Relaxed structures from a DFT study of gaseous SiF2(NH2)2; name: diaminodifluorosilane

They can include metastable forms and fragments. An ion may have rearranged or come apart. Learned potentials proposed many of the starting structures.

The neutral form of SiF2(NH2)2 (2 F, 4 H, 2 N and 1 Si atoms, singlet), relaxed in ωB97X-D3(BJ):
9
pbc="F F F"
Si 0.147 -0.076 -0.488
F 1.473 0.443 -1.212
F -0.621 -0.888 -1.629
N 0.693 -0.976 0.832
H 1.583 -1.446 0.817
H 0.055 -1.371 1.501
N -0.946 1.108 0.014
H -0.737 1.732 0.775
H -1.647 1.474 -0.609

The cation of SiF2(NH2)2 (2 F, 4 H, 2 N and 1 Si atoms, charge +1, doublet), relaxed in ωB97X-D3(BJ):
9
pbc="F F F"
Si 0.563 -0.005 -0.534
F 2.062 -0.108 -0.143
F 0.252 0.092 -2.053
N -0.344 -1.277 0.19
H -0.095 -1.699 1.081
H -1.258 -1.568 -0.145
N -0.198 1.281 0.324
H -1.072 1.707 0.027
H 0.091 1.576 1.253
